Relaxed point defects in WSiFe (F-43m)

Each is one defect in a periodic cell, named by the atoms that it adds and removes. Nearby atoms may have rearranged, and its site needn't be the most stable one. Unless it was free, the lattice is the bulk crystal's, which may come from another functional.

One interstitial Fe atom (Fe37Si36W36, charge +4, atomic moments summing to 2 μB), relaxed in r2SCAN:
109
Lattice="0 -5.5115 11.0231 11.0231 0 5.5115 -5.5115 11.0231 0" pbc="T T T"
Si -2.753 5.512 0.022
Fe 1.375 1.383 1.379
Fe -1.376 4.134 1.376
Si -0.006 0.005 2.728
W 2.765 0.003 2.746
W 0.008 2.759 2.747
Si 2.756 2.756 2.751
W -2.752 5.516 2.751
Si -0.005 5.515 2.755
Si -2.75 8.263 2.755
W 0.004 8.267 2.759
Si 0.003 11.018 2.757
Fe 1.385 -1.385 4.121
Fe 4.132 1.381 4.129
Fe 1.384 4.142 4.125
Fe -1.378 6.891 4.142
Fe 4.135 6.891 4.129
Fe 1.379 9.646 4.132
Fe -1.376 1.379 4.172
W 0.077 -0.08 5.432
Si 2.783 0.006 5.513
W 5.52 -0.005 5.509
Si 8.27 -0.004 5.507
Si 5.51 2.745 5.514
W 8.271 2.743 5.515
Si 0.039 2.799 5.462
W 2.764 2.755 5.507
Si -2.754 5.535 5.517
W 0.005 5.519 5.511
Si 2.755 5.514 5.511
W 5.504 5.511 5.516
W -2.744 8.263 5.516
Si 0.002 8.272 5.512
W 2.756 8.267 5.509
Si 5.508 8.265 5.509
Fe 4.132 -1.37 6.888
Fe -1.371 1.382 6.895
Fe 1.338 1.375 6.884
Fe 6.899 1.377 6.891
Fe -1.379 4.1 6.889
Fe 4.131 4.129 6.884
Fe -4.135 6.891 6.892
Fe 1.374 6.888 6.886
Fe 6.891 6.892 6.886
Fe 4.132 9.648 6.89
Si 8.274 2.749 8.246
W 0.005 -2.765 8.272
Si 2.758 -2.755 8.264
Si 0.04 -0.052 8.306
W 2.763 -0.005 8.267
Si 5.513 -0.001 8.262
W 8.266 -0.008 8.267
Si 2.771 2.75 8.264
Si -2.805 2.799 8.307
W 0.075 2.832 8.341
W 5.51 2.751 8.259
W -2.757 5.519 8.271
Si -0.004 5.532 8.264
W 2.763 5.516 8.267
Si 5.508 5.512 8.262
W -0.003 8.263 8.262
Si 2.753 8.265 8.262
W 5.509 8.262 8.259
Fe 6.881 -1.387 9.635
Fe -1.382 1.374 9.602
Fe 4.135 1.375 9.642
Fe 6.879 4.146 9.633
Fe -1.381 6.889 9.641
Fe 4.133 6.894 9.646
Fe 1.386 -1.383 9.653
Fe -4.141 4.142 9.651
Fe 1.392 4.15 9.66
W 8.195 2.833 10.946
Si -0.002 -2.76 11.019
W 2.758 -2.759 11.024
Si 5.506 -2.757 11.017
W 8.261 -2.757 11.019
W 0.005 -0.005 11.028
Si 2.757 0.001 11.024
W 5.515 -0.006 11.019
Si 8.231 -0.043 10.982
Si -0.006 2.75 11.039
Si 5.491 2.745 11.026
W -2.755 2.757 11.028
W 2.762 2.753 11.031
Si -2.757 5.515 11.022
W -0.001 5.516 11.03
Si 2.758 5.515 11.03
W 5.503 5.513 11.025
Si 5.506 8.242 11.027
Fe 6.885 -4.13 12.398
Fe 4.136 -1.375 12.396
Fe 9.646 -1.344 12.4
Fe 1.373 1.377 12.396
Fe 6.931 1.377 12.4
Fe -1.381 4.134 12.398
Fe 4.135 4.126 12.402
W 5.505 -2.764 13.774
Si 8.271 -2.785 13.77
W 2.756 -0.001 13.775
Si 5.486 0.003 13.771
Si 2.749 2.751 13.779
W 5.503 2.756 13.783
W 2.755 5.505 13.78
Si 5.506 5.509 13.774
W 8.191 -0.082 13.854
Fe 9.647 -4.132 15.153
Fe 6.878 -1.389 15.162
W 5.511 5.51 16.533

Si in place of one W atom (Fe36Si37W35, charge -2), relaxed in r2SCAN:
108
Lattice="0 -5.5115 11.0231 11.0231 0 5.5115 -5.5115 11.0231 0" pbc="T T T"
Fe 1.393 1.395 1.392
Fe -1.377 4.134 1.376
Si -0.001 -0.002 2.714
W 2.748 0.001 2.746
W 0.006 2.745 2.747
Si 5.509 0.002 2.756
Si 2.759 2.758 2.757
W -2.754 5.509 2.753
Si 0.001 5.506 2.756
W 2.762 5.513 2.761
Si -2.756 8.266 2.756
W 0.001 8.268 2.757
Fe 1.377 -1.375 4.132
Fe -1.375 1.378 4.128
Fe 4.139 1.389 4.138
Fe 1.386 4.14 4.138
Fe -1.378 6.891 4.135
Fe 4.133 6.897 4.135
Fe 1.377 9.65 4.135
W 0.002 -0.004 5.503
Si 2.76 0 5.506
W 5.519 0.002 5.51
Si 8.309 0 5.512
W 8.278 2.747 5.508
W -2.75 2.751 5.509
Si 0.003 2.754 5.505
W 2.762 2.757 5.512
Si 5.519 2.762 5.513
Si -2.756 5.509 5.515
W 0.004 5.508 5.513
Si 2.757 5.518 5.516
W 5.515 5.517 5.511
W -2.759 8.266 5.512
Si 0.003 8.266 5.513
W 2.766 8.277 5.515
Si 5.512 8.306 5.512
Fe 4.133 -1.377 6.89
Fe 1.38 1.378 6.886
Fe 6.892 1.38 6.889
Fe -1.375 4.125 6.885
Fe 4.135 4.137 6.893
Fe -4.136 6.889 6.89
Fe 1.374 6.887 6.899
Fe 6.89 6.891 6.889
Fe 4.118 9.63 6.905
W -0.002 -2.766 8.275
Si 2.755 -2.758 8.266
Si 0 -0.007 8.26
W 2.755 -0.004 8.268
Si 5.515 -0.002 8.267
W 8.276 -0.003 8.257
W 0.001 2.75 8.265
Si -2.755 2.752 8.265
Si 2.755 2.754 8.267
W 5.515 2.755 8.268
Si 8.269 2.756 8.267
W -2.764 5.508 8.276
Si -0.008 5.507 8.268
W 2.754 5.51 8.272
Si 5.51 5.516 8.271
W -0.002 8.262 8.27
Si 2.753 8.265 8.269
W 5.51 8.274 8.259
Fe 1.377 -1.379 9.644
Fe 6.884 -1.384 9.647
Fe -1.374 1.375 9.636
Fe 4.134 1.379 9.645
Fe -4.119 4.118 9.629
Fe 1.375 4.132 9.646
Fe 6.89 4.135 9.644
Fe -1.384 6.888 9.647
Fe 4.125 6.886 9.65
Si 0.002 -5.509 11.022
Si -0.001 -2.796 11.022
W 2.747 -2.768 11.027
Si 5.502 -2.756 11.022
W 8.263 -2.758 11.023
Si -2.755 0 11.02
W 0.002 -0.008 11.021
Si 2.755 -0.005 11.023
W 5.512 -0.003 11.025
Si 8.266 -0.002 11.013
W -2.764 2.763 11.021
Si -0.007 2.75 11.022
W 2.757 2.755 11.026
Si 5.512 2.755 11.027
Si -2.8 5.509 11.022
W -0.007 5.51 11.026
Si 2.747 5.51 11.029
W 5.51 5.511 11.03
Si 5.508 8.265 11.021
Fe 6.882 -4.125 12.399
Fe 4.135 -1.37 12.407
Fe 9.639 -1.374 12.394
Fe 1.377 1.38 12.401
Fe 6.896 1.378 12.395
Fe -1.38 4.136 12.401
Fe 4.132 4.136 12.402
W 5.514 -2.752 13.78
Si 8.264 -2.755 13.775
Si 5.513 0.008 13.778
W 8.269 -0.002 13.774
Si 2.753 2.756 13.779
W 5.515 2.764 13.788
W 2.765 5.511 13.79
Si 5.511 5.51 13.818
Fe 9.63 -4.117 15.141
Fe 6.888 -1.369 15.15
